Relaxed structures from a DFT study of an O vacancy near the interface of monoclinic HfO2(001) on amorphous SiO2

They can include metastable forms and reference structures, such as a clean host or a free molecule. Learned potentials proposed many of the starting structures, and made any amorphous part.

A reaction's end (H2Hf50O177Si39), relaxed in r2SCAN:
268
Lattice="11.4649 0 0 0.1224 11.5557 0 0 0 26.6217" pbc="T T T"
O 10.495 1.827 0.118
O 0.504 4.08 0.072
O 2.876 8.643 0.084
O 7.931 8.809 0.093
O 3.444 11.327 0.078
O 1.166 6.735 0.218
O 6.187 4.168 0.31
O 2.783 2.304 0.506
O 9.63 5.331 0.498
O 0.588 9.318 0.506
O 7.458 0.249 0.629
Hf 5.686 11.402 0.677
O 5.45 7.021 0.761
Hf 3.539 6.79 0.973
Hf 9.994 9.024 0.973
Hf 0.785 2.246 1.229
Hf 7.785 4.5 1.258
Hf 9.128 0.79 1.41
Hf 4.746 3.202 1.383
Hf 2.411 10.108 1.541
Hf 0.13 5.593 1.588
Hf 6.825 7.99 1.676
O 1.196 0.323 1.77
O 8.327 2.694 1.82
O 3.629 4.905 1.759
O 5.866 9.736 1.889
O 10.635 7.367 2.004
O 5.486 1.461 2.367
O 10.141 10.699 2.405
O 7.756 6.181 2.471
O 0.922 3.788 2.551
O 3.299 8.373 2.567
O 10.827 1.761 2.748
O 8.618 8.685 2.723
O 6.309 4.034 2.833
O 1.692 6.287 2.818
O 3.868 10.984 2.767
O 3.555 2.869 3.225
O 10.321 5.128 3.225
O 8.152 0.573 3.291
O 1.257 9.752 3.269
O 5.894 7.597 3.499
Hf 0.231 0.021 3.657
Hf 7.162 2.313 3.696
Hf 2.639 4.635 3.7
Hf 9.505 6.994 3.716
Hf 4.852 9.374 3.746
Hf 3.991 1.072 4.024
Hf 1.787 7.953 4.131
Hf 8.684 10.319 4.102
Hf 10.875 3.373 4.161
Hf 6.333 5.708 4.18
O 1.953 0.811 4.406
O 8.871 3.059 4.518
O 4.336 5.411 4.484
O 6.67 10.05 4.462
O 11.242 7.575 4.57
O 5.883 1.34 5.039
O 1.326 3.664 5.102
O 8.238 5.956 5.122
O 10.567 10.576 5.051
O 3.664 8.276 5.158
O 11.169 1.497 5.338
O 4.391 10.755 5.343
O 6.621 3.812 5.397
O 2.082 6.11 5.422
O 8.969 8.416 5.378
O 3.615 2.083 5.899
O 1.382 9.007 5.916
O 8.3 11.335 5.926
O 10.519 4.42 5.963
O 5.977 6.629 6.056
Hf 1.611 1.774 6.284
Hf 10.873 8.654 6.347
Hf 6.3 10.997 6.296
Hf 8.5 4.091 6.357
Hf 3.946 6.395 6.384
Hf 9.924 0.45 6.712
Hf 5.334 2.783 6.718
Hf 3.129 9.686 6.74
Hf 0.792 5.101 6.793
Hf 7.721 7.378 6.795
O 2.164 11.482 7.04
O 9.003 2.276 7.144
O 4.397 4.575 7.149
O 6.752 9.165 7.112
O 11.346 6.899 7.249
O 6.239 1.089 7.661
O 1.676 3.394 7.71
O 10.908 10.314 7.652
O 8.6 5.693 7.776
O 4.032 8 7.765
O 0.126 1.332 7.939
O 4.81 10.562 7.926
O 7.045 3.666 8.007
O 9.377 8.233 8.043
O 2.472 5.962 8.054
O 8.844 0.116 8.519
O 4.298 2.472 8.537
O 2.025 9.334 8.501
O 11.178 4.754 8.633
O 6.685 7.072 8.687
Hf 7.947 1.916 8.916
Hf 5.697 8.851 8.943
Hf 1.12 11.155 8.874
Hf 3.359 4.258 8.984
Hf 10.262 6.566 9.089
Hf 4.747 0.642 9.284
Hf 0.192 2.936 9.368
Hf 7.13 5.25 9.442
Hf 9.412 9.872 9.366
Hf 2.513 7.606 9.466
O 2.753 0.277 9.666
O 7.431 9.549 9.761
O 9.67 2.468 9.897
O 5.125 4.932 9.89
O 0.552 7.16 9.947
O 11.29 10.164 10.219
O 6.628 0.89 10.26
O 2.055 3.226 10.294
O 8.995 5.417 10.401
O 4.454 7.788 10.386
O 0.502 1.034 10.499
O 7.366 3.346 10.545
O 5.184 10.289 10.501
O 2.861 5.659 10.652
O 9.716 7.971 10.75
O 4.364 1.695 11.06
O 2.133 8.931 11.102
O 9.006 11.04 11.125
O 11.294 3.909 11.27
Hf 2.358 1.276 11.502
O 6.744 6.196 11.544
Hf 9.256 3.699 11.598
Hf 7.11 10.518 11.609
Hf 4.736 5.984 11.656
Hf 0.118 8.361 11.723
Hf 10.663 0.078 11.822
Hf 6.165 2.261 11.802
Hf 3.886 9.542 11.877
Hf 1.593 4.654 12.036
O 3.106 11.227 12.372
O 5.043 3.909 12.545
Hf 8.416 7.092 12.461
O 7.633 8.861 12.46
O 1.471 6.992 12.574
O 11.019 9.965 12.747
O 2.579 2.968 12.828
O 7.242 0.745 12.883
O 9.684 1.695 12.858
O 0.827 0.84 13.027
O 4.046 7.798 12.982
O 7.658 3.148 13.051
O 9.418 5.01 13.1
O 5.517 10.548 13.066
O 10.481 7.179 13.234
O 3.303 5.501 13.29
O 4.769 1.613 13.62
Si 4.019 3.127 13.568
Si 2.734 7.003 13.583
Si 8.274 1.778 13.669
O 0.531 4.88 13.66
Si 10.642 5.674 13.955
Si 5.055 0.059 14.233
O 1.556 10.045 14.288
Si 0.851 0.04 14.432
O 7.983 6.88 14.416
H 10.958 0.096 14.96
O 2.33 7.609 15.031
H 9.681 10.233 14.969
O 3.856 3.535 15.079
O 4.028 10.925 15.111
O 8.2 1.769 15.296
O 6.166 0.313 15.363
Si 1.559 8.965 15.506
O 1.782 0.68 15.617
O 10.494 5.477 15.553
O 11.5 8.647 15.878
Si 7.992 7.18 15.988
Si 10.107 9.458 16.125
Si 6.872 1.456 16.239
Si 2.979 11.208 16.295
O 8.944 8.413 16.424
O 5.964 2.802 16.46
Si 4.553 3.638 16.521
O 6.515 7.576 16.476
O 2.319 9.771 16.704
O 4.645 5.226 16.797
O 8.52 6.001 17.004
Si 10.077 5.568 17.114
O 10.322 10.413 17.415
O 3.511 0.37 17.573
O 3.503 3.015 17.572
O 7.166 0.786 17.68
O 4.346 7.791 17.686
O 11.164 6.598 17.779
Si 5.906 8.283 17.782
O 6.302 9.85 17.764
O 2.354 6.055 17.922
Si 3.96 6.216 17.9
O 10.146 4.279 18.133
Si 3.095 1.705 18.408
Si 7.009 11.035 18.631
O 1.516 1.661 18.732
Si 0.989 6.365 18.742
Si 10.072 10.588 19
O 6.452 7.696 19.205
O 4.671 5.737 19.282
O 8.463 10.643 19.253
O 10.736 0.365 19.454
O 1.258 7.674 19.626
O 3.989 1.723 19.736
Si 10.717 4.241 19.679
O 0.616 5.119 19.705
O 5.94 11.326 19.809
Si 0.416 1.404 19.905
O 10.73 9.378 19.861
Si 5.939 6.407 20.035
O 11.084 2.767 20.187
O 7.179 5.394 20.234
O 1.823 10.061 20.448
Si 0.685 8.895 20.482
Si 4.842 0.726 20.67
O 9.66 4.843 20.75
O 1.224 0.915 21.237
Si 8.212 5.003 21.424
O 5.862 1.639 21.515
O 5.369 6.782 21.509
O 3.842 11.454 21.534
Si 2.239 11.15 21.589
O 5.16 4.13 22
O 0.486 8.469 22.039
O 7.702 3.584 22.078
Si 6.226 2.957 22.354
Si 4.991 5.64 22.588
O 8.217 6.198 22.552
O 1.771 10.523 23.03
O 3.512 5.781 23.153
Si 0.746 9.292 23.408
O 6.004 5.784 23.843
O 6.073 2.448 23.895
Si 7.386 6.593 23.91
O 10.799 9.817 23.968
O 7.087 8.15 24.218
O 10.108 0.695 24.337
O 11.168 2.995 24.435
O 1.738 4.555 24.411
O 8.284 10.377 24.489
O 3.543 1.435 24.588
Si 3.22 5.13 24.611
O 1.322 8.348 24.588
O 10.777 5.542 24.752
Si 9.804 10.753 24.806
Si 4.833 2.415 24.91
O 4.191 3.883 24.991
Si 0.325 4.343 25.079
Si 11.072 1.608 25.21
O 8.2 6.025 25.192
Si 7.264 9.383 25.276
O 1.123 1.083 25.648
O 3.424 6.202 25.74
Si 9.705 6.237 25.739
O 5.946 10.188 25.713
Si 2.754 1.1 25.969
O 10.15 7.747 25.992
Si 1.374 8.211 26.192
O 5.242 1.82 26.379
O 9.963 10.764 26.426

A reaction's end (H2Hf50O177Si39), relaxed in r2SCAN:
268
Lattice="11.4649 0 0 0.1224 11.5557 0 0 0 26.6217" pbc="T T T"
O 10.497 1.827 0.11
O 0.505 4.08 0.065
O 2.878 8.644 0.077
O 7.933 8.81 0.085
O 3.446 11.327 0.07
O 1.168 6.735 0.211
O 6.188 4.168 0.303
O 2.784 2.304 0.499
O 9.631 5.33 0.49
O 0.59 9.318 0.498
O 7.46 0.25 0.621
Hf 5.688 11.402 0.669
O 5.452 7.021 0.752
Hf 3.543 6.79 0.965
Hf 9.996 9.024 0.966
Hf 0.787 2.245 1.221
Hf 7.786 4.5 1.251
Hf 9.13 0.79 1.402
Hf 4.747 3.202 1.376
Hf 2.413 10.108 1.534
Hf 0.131 5.593 1.581
Hf 6.827 7.991 1.669
O 1.197 0.323 1.762
O 8.328 2.694 1.812
O 3.63 4.906 1.752
O 5.868 9.736 1.881
O 10.636 7.367 1.996
O 5.487 1.461 2.359
O 10.142 10.699 2.397
O 0.923 3.788 2.544
O 7.757 6.181 2.464
O 3.3 8.373 2.559
O 10.828 1.761 2.74
O 8.619 8.685 2.715
O 6.31 4.034 2.826
O 1.692 6.287 2.812
O 3.869 10.984 2.76
O 3.557 2.869 3.218
O 10.322 5.128 3.218
O 8.153 0.573 3.283
O 1.258 9.752 3.262
O 5.895 7.597 3.491
Hf 0.232 0.021 3.649
Hf 7.164 2.313 3.688
Hf 2.64 4.635 3.692
Hf 9.507 6.994 3.708
Hf 4.854 9.373 3.738
Hf 3.993 1.072 4.016
Hf 1.788 7.953 4.124
Hf 8.686 10.319 4.094
Hf 10.876 3.373 4.153
Hf 6.334 5.708 4.173
O 1.955 0.811 4.398
O 8.872 3.059 4.51
O 4.338 5.41 4.477
O 6.672 10.05 4.455
O 11.243 7.575 4.562
O 5.884 1.34 5.031
O 10.568 10.576 5.044
O 1.328 3.664 5.095
O 8.24 5.956 5.115
O 3.666 8.276 5.15
O 11.17 1.497 5.33
O 4.392 10.755 5.335
O 6.622 3.812 5.389
O 2.083 6.11 5.415
O 8.97 8.416 5.371
O 3.617 2.083 5.892
O 1.383 9.006 5.909
O 8.301 11.335 5.919
O 10.52 4.42 5.955
O 5.978 6.629 6.049
Hf 1.613 1.774 6.277
Hf 8.501 4.091 6.349
Hf 10.874 8.654 6.34
Hf 6.301 10.997 6.289
Hf 3.948 6.395 6.377
Hf 9.926 0.45 6.705
Hf 5.335 2.783 6.711
Hf 3.13 9.686 6.733
Hf 0.794 5.101 6.785
Hf 7.723 7.378 6.787
O 2.166 11.482 7.032
O 9.005 2.276 7.137
O 4.398 4.575 7.142
O 6.753 9.165 7.105
O 11.347 6.899 7.241
O 10.909 10.314 7.644
O 6.24 1.089 7.653
O 1.677 3.394 7.703
O 8.601 5.693 7.768
O 4.033 7.999 7.758
O 0.127 1.332 7.931
O 4.811 10.562 7.919
O 7.046 3.666 8
O 2.474 5.961 8.046
O 9.379 8.233 8.035
O 8.845 0.116 8.512
O 4.3 2.472 8.529
O 2.026 9.334 8.493
O 11.179 4.754 8.626
O 6.687 7.072 8.68
Hf 7.948 1.916 8.909
Hf 5.698 8.851 8.936
Hf 1.121 11.155 8.866
Hf 3.361 4.258 8.976
Hf 10.264 6.566 9.081
Hf 4.748 0.642 9.277
Hf 0.193 2.936 9.361
Hf 7.131 5.25 9.435
Hf 9.413 9.872 9.358
Hf 2.515 7.606 9.459
O 2.754 0.277 9.658
O 7.433 9.549 9.754
O 9.671 2.468 9.889
O 5.127 4.932 9.883
O 0.554 7.16 9.939
O 11.291 10.164 10.212
O 6.63 0.889 10.253
O 2.056 3.226 10.287
O 8.996 5.417 10.393
O 4.455 7.787 10.379
O 0.503 1.033 10.491
O 7.367 3.346 10.538
O 5.185 10.288 10.494
O 2.862 5.659 10.645
O 9.718 7.971 10.743
O 4.365 1.696 11.052
O 2.134 8.932 11.095
O 9.008 11.04 11.118
O 11.295 3.909 11.262
Hf 2.359 1.276 11.494
O 6.745 6.197 11.538
Hf 9.257 3.698 11.59
Hf 4.737 5.983 11.649
Hf 7.112 10.518 11.603
Hf 0.12 8.361 11.715
Hf 10.665 0.078 11.814
Hf 6.166 2.26 11.794
Hf 3.887 9.542 11.87
Hf 1.595 4.654 12.029
O 3.109 11.228 12.363
O 5.045 3.908 12.538
Hf 8.418 7.092 12.454
O 7.636 8.861 12.453
O 1.473 6.992 12.567
O 11.022 9.965 12.74
O 2.581 2.968 12.821
O 7.243 0.744 12.876
O 9.686 1.694 12.85
O 0.829 0.839 13.019
O 7.66 3.147 13.044
O 4.047 7.798 12.976
O 9.419 5.01 13.092
O 5.519 10.547 13.06
O 10.483 7.18 13.226
O 3.304 5.5 13.283
O 4.771 1.613 13.613
Si 4.02 3.126 13.561
Si 2.735 7.003 13.576
Si 8.276 1.778 13.662
O 0.532 4.88 13.652
Si 10.643 5.674 13.947
Si 5.057 0.059 14.227
O 1.564 10.043 14.277
Si 0.855 0.036 14.422
O 7.986 6.88 14.409
H 10.961 0.084 14.947
O 2.329 7.607 15.024
H 9.672 10.246 14.971
O 3.857 3.534 15.072
O 4.03 10.925 15.104
O 8.202 1.769 15.288
O 6.168 0.313 15.356
O 10.495 5.478 15.546
Si 1.56 8.965 15.496
O 1.783 0.678 15.608
O 11.498 8.653 15.865
Si 7.995 7.18 15.981
Si 10.106 9.462 16.119
Si 6.874 1.456 16.232
Si 2.979 11.207 16.287
O 8.946 8.413 16.417
O 5.965 2.802 16.453
Si 4.555 3.637 16.514
O 6.518 7.576 16.469
O 2.319 9.77 16.696
O 4.646 5.226 16.788
O 8.522 6.001 16.997
Si 10.08 5.569 17.106
O 10.325 10.413 17.411
O 3.51 0.37 17.565
O 3.505 3.014 17.565
O 7.168 0.787 17.673
O 4.348 7.791 17.678
O 11.168 6.599 17.769
Si 5.909 8.284 17.775
O 6.304 9.85 17.756
O 2.357 6.056 17.915
Si 3.962 6.216 17.892
O 10.149 4.281 18.126
Si 3.096 1.705 18.4
Si 7.01 11.036 18.625
O 1.517 1.661 18.724
Si 0.991 6.367 18.734
Si 10.074 10.589 18.995
O 6.454 7.697 19.198
O 8.464 10.644 19.247
O 4.673 5.738 19.273
O 10.737 0.367 19.449
O 1.26 7.676 19.617
O 3.989 1.723 19.729
Si 10.719 4.242 19.673
O 0.618 5.121 19.698
O 5.94 11.327 19.802
Si 0.418 1.405 19.899
O 10.731 9.379 19.856
Si 5.941 6.408 20.028
O 11.087 2.769 20.18
O 7.181 5.395 20.227
O 1.825 10.062 20.441
Si 0.687 8.896 20.475
Si 4.844 0.726 20.663
O 9.662 4.844 20.743
O 1.227 0.917 21.231
Si 8.214 5.003 21.416
O 5.864 1.64 21.507
O 5.371 6.782 21.501
O 3.844 11.454 21.527
Si 2.241 11.151 21.583
O 5.161 4.131 21.991
O 0.49 8.468 22.032
O 7.704 3.585 22.071
Si 6.227 2.958 22.346
O 8.219 6.198 22.545
Si 4.992 5.641 22.58
O 1.772 10.524 23.023
O 3.513 5.782 23.145
Si 0.748 9.292 23.401
O 6.005 5.784 23.835
O 6.074 2.449 23.887
Si 7.387 6.593 23.903
O 10.8 9.817 23.96
O 7.088 8.15 24.211
O 10.11 0.694 24.329
O 11.171 2.994 24.427
O 1.738 4.558 24.403
O 8.286 10.377 24.481
O 3.545 1.435 24.58
Si 3.221 5.13 24.603
O 1.324 8.348 24.581
O 10.777 5.541 24.745
Si 9.806 10.753 24.798
Si 4.834 2.415 24.902
O 4.192 3.883 24.983
Si 0.326 4.343 25.072
Si 11.074 1.608 25.203
O 8.2 6.025 25.185
Si 7.266 9.383 25.269
O 1.125 1.083 25.64
O 3.426 6.202 25.732
Si 9.706 6.237 25.732
O 5.947 10.188 25.705
Si 2.756 1.1 25.962
O 10.151 7.747 25.985
Si 1.376 8.21 26.185
O 5.243 1.82 26.371
O 9.965 10.764 26.418

A reaction's end (H2Hf50O177Si39), relaxed in r2SCAN:
268
Lattice="11.4649 0 0 0.1224 11.5557 0 0 0 26.6217" pbc="T T T"
O 0.536 4.09 0.038
O 10.487 1.849 0.093
O 2.87 8.651 0.065
O 7.936 8.859 0.116
O 3.442 11.326 0.079
O 1.165 6.74 0.184
O 6.131 4.173 0.289
O 2.77 2.3 0.501
O 9.649 5.298 0.539
O 0.581 9.316 0.486
O 7.445 0.266 0.614
O 5.454 7.026 0.746
Hf 5.67 11.418 0.681
Hf 3.542 6.792 0.932
Hf 9.992 9.027 0.97
Hf 0.774 2.242 1.212
Hf 7.743 4.505 1.224
Hf 9.117 0.799 1.393
Hf 4.713 3.203 1.375
Hf 2.396 10.103 1.533
Hf 0.131 5.593 1.574
O 3.597 4.91 1.736
Hf 6.819 8 1.675
O 1.18 0.32 1.764
O 8.298 2.701 1.794
O 5.849 9.741 1.882
O 10.631 7.367 1.998
O 5.464 1.456 2.352
O 10.124 10.699 2.393
O 0.907 3.782 2.533
O 7.743 6.174 2.454
O 3.282 8.365 2.549
O 10.808 1.756 2.735
O 8.611 8.678 2.724
O 6.287 4.034 2.81
O 1.67 6.286 2.813
O 3.847 10.977 2.766
O 3.539 2.866 3.226
O 10.331 5.129 3.232
O 8.137 0.569 3.278
O 1.238 9.743 3.262
O 5.882 7.592 3.491
Hf 0.206 0.011 3.648
Hf 7.137 2.306 3.675
Hf 2.612 4.631 3.69
Hf 9.492 6.979 3.708
Hf 4.826 9.361 3.737
Hf 3.966 1.063 4.019
Hf 10.855 3.363 4.148
Hf 1.763 7.942 4.12
Hf 8.664 10.312 4.093
Hf 6.314 5.699 4.165
O 1.929 0.799 4.397
O 6.649 10.04 4.448
O 8.848 3.049 4.495
O 4.315 5.407 4.461
O 11.22 7.565 4.566
O 5.86 1.325 5.023
O 10.546 10.557 5.047
O 1.304 3.644 5.091
O 8.217 5.937 5.111
O 3.638 8.258 5.147
O 11.143 1.475 5.34
O 4.364 10.732 5.341
O 6.594 3.791 5.374
O 2.055 6.086 5.407
O 8.945 8.395 5.38
O 3.588 2.042 5.902
O 1.355 8.973 5.921
O 8.276 11.303 5.927
O 10.491 4.388 5.958
O 5.952 6.598 6.05
Hf 1.585 1.738 6.282
Hf 8.473 4.06 6.34
Hf 10.844 8.624 6.35
Hf 6.275 10.962 6.287
Hf 3.92 6.367 6.368
Hf 9.901 0.416 6.714
Hf 5.313 2.756 6.703
Hf 3.096 9.658 6.739
Hf 0.767 5.069 6.779
Hf 7.695 7.354 6.789
O 2.113 11.441 7.029
O 8.964 2.236 7.122
O 4.35 4.536 7.116
O 6.708 9.13 7.099
O 11.312 6.864 7.242
O 6.205 1.05 7.644
O 1.643 3.356 7.699
O 10.878 10.275 7.66
O 8.569 5.657 7.765
O 3.995 7.961 7.76
O 4.773 10.522 7.924
O 0.091 1.288 7.964
O 7.011 3.63 7.982
O 2.434 5.925 8.033
O 9.344 8.197 8.054
O 8.823 0.08 8.532
O 4.286 2.443 8.534
O 2.002 9.306 8.517
O 11.148 4.712 8.618
O 6.662 7.045 8.684
Hf 7.907 1.876 8.897
Hf 5.652 8.811 8.944
Hf 1.074 11.11 8.887
Hf 3.317 4.219 8.96
Hf 10.227 6.519 9.081
Hf 4.708 0.599 9.258
Hf 0.149 2.9 9.365
Hf 7.104 5.211 9.422
Hf 9.371 9.834 9.386
Hf 2.479 7.552 9.459
O 2.697 0.289 9.622
O 7.375 9.541 9.736
O 5.093 4.913 9.828
O 9.629 2.442 9.859
O 0.515 7.096 9.95
O 6.587 0.838 10.239
O 11.259 10.129 10.243
O 2.015 3.188 10.284
O 8.964 5.381 10.394
O 4.415 7.744 10.388
O 7.327 3.299 10.524
O 5.104 10.235 10.519
O 0.459 1.004 10.59
O 2.825 5.606 10.623
O 9.683 7.923 10.766
O 4.314 1.61 11.046
O 2.091 8.816 11.123
O 11.238 3.872 11.248
O 8.954 10.928 11.172
Hf 2.34 1.228 11.486
O 6.72 6.117 11.518
Hf 9.201 3.627 11.585
Hf 4.714 5.923 11.607
Hf 7.032 10.451 11.614
Hf 6.12 2.196 11.778
Hf 0.113 8.24 11.759
Hf 3.822 9.464 11.919
Hf 10.751 11.533 11.863
Hf 1.534 4.592 12.016
O 2.916 11.131 12.307
O 5.002 3.868 12.43
Hf 8.408 7.035 12.398
O 7.475 8.75 12.393
O 1.473 6.839 12.588
O 9.604 1.663 12.763
O 2.522 2.882 12.825
O 10.949 9.812 12.788
O 7.181 0.659 12.865
O 7.578 3.073 13.05
O 4.005 7.679 12.996
O 9.343 4.924 13.096
O 5.379 10.531 13.095
O 3.302 5.337 13.25
O 10.5 7.045 13.193
O 0.506 0.512 13.335
Si 3.98 3.158 13.511
O 4.795 1.652 13.563
Si 8.22 1.699 13.624
Si 2.735 6.825 13.599
O 0.47 4.744 13.657
Si 10.585 5.55 13.955
Si 4.965 0.107 14.224
O 1.63 9.616 14.232
O 8.122 6.938 14.38
Si 0.62 10.966 14.524
O 3.876 3.522 15.038
O 3.76 11.277 15.003
O 2.362 7.243 15.115
O 8.191 1.608 15.243
O 6.073 0.22 15.385
O 9.126 9.12 15.468
O 10.4 5.341 15.555
Si 1.714 8.664 15.568
O 1.272 0.112 15.836
Si 8.341 7.712 15.765
Si 10.543 9.796 15.893
O 0.188 8.573 16.091
Si 6.87 1.35 16.208
Si 2.829 11.076 16.296
O 6.011 2.725 16.374
O 6.889 7.936 16.419
H 11.189 2.065 16.507
H 10.577 2.487 16.517
Si 4.618 3.562 16.458
O 2.658 9.48 16.614
O 4.823 5.13 16.758
O 9.14 6.954 16.99
Si 10.308 5.844 17.093
O 10.317 10.481 17.348
O 3.556 2.938 17.488
O 0.263 6.466 17.549
O 3.34 0.285 17.559
O 4.654 7.668 17.62
O 7.194 0.78 17.68
Si 6.138 8.327 17.775
Si 4.282 6.117 17.925
O 6.279 9.924 17.873
O 2.712 5.946 18.172
O 10.021 4.72 18.273
Si 3.089 1.672 18.36
O 1.524 1.762 18.713
Si 7.061 11.075 18.696
Si 1.278 6.323 18.788
Si 10.129 10.606 18.939
O 5.088 5.64 19.239
O 6.71 7.721 19.184
O 8.528 10.653 19.257
O 10.775 0.379 19.43
O 1.398 7.694 19.621
O 4.031 1.691 19.655
Si 10.74 4.391 19.726
O 10.823 9.366 19.735
O 0.703 5.16 19.755
Si 0.403 1.481 19.851
O 6.038 11.382 19.908
O 11.015 2.833 20.015
Si 6.211 6.454 20.056
O 7.462 5.498 20.353
Si 0.759 8.923 20.427
O 1.854 10.131 20.42
Si 4.865 0.775 20.681
O 9.852 4.877 20.996
O 1.211 1.002 21.197
O 5.851 1.73 21.519
O 5.496 6.841 21.473
O 3.834 11.54 21.543
Si 8.375 5.029 21.599
Si 2.226 11.235 21.565
O 5.242 4.212 21.964
O 0.51 8.521 21.988
O 7.769 3.609 22.166
Si 6.262 3.019 22.373
Si 5.045 5.714 22.547
O 8.324 6.192 22.752
O 1.735 10.596 22.998
O 3.548 5.841 23.079
Si 0.739 9.336 23.37
O 6.059 2.502 23.905
O 5.995 5.828 23.855
O 10.779 9.826 23.936
Si 7.384 6.6 24.026
O 10.115 0.71 24.321
O 1.688 4.725 24.337
O 7.103 8.164 24.277
O 11.248 2.987 24.401
Si 3.209 5.194 24.536
O 8.276 10.41 24.491
O 3.526 1.433 24.575
O 1.319 8.394 24.557
O 10.676 5.491 24.754
Si 9.804 10.77 24.792
Si 4.797 2.443 24.891
O 4.112 3.895 24.915
Si 0.324 4.368 25.052
Si 11.088 1.616 25.194
Si 7.267 9.423 25.299
O 8.112 6.019 25.364
O 1.119 1.062 25.656
O 3.452 6.239 25.687
O 5.934 10.21 25.714
Si 9.672 6.212 25.788
Si 2.752 1.095 25.964
O 10.123 7.725 25.998
Si 1.372 8.221 26.162
O 5.204 1.84 26.362
O 9.97 10.774 26.412
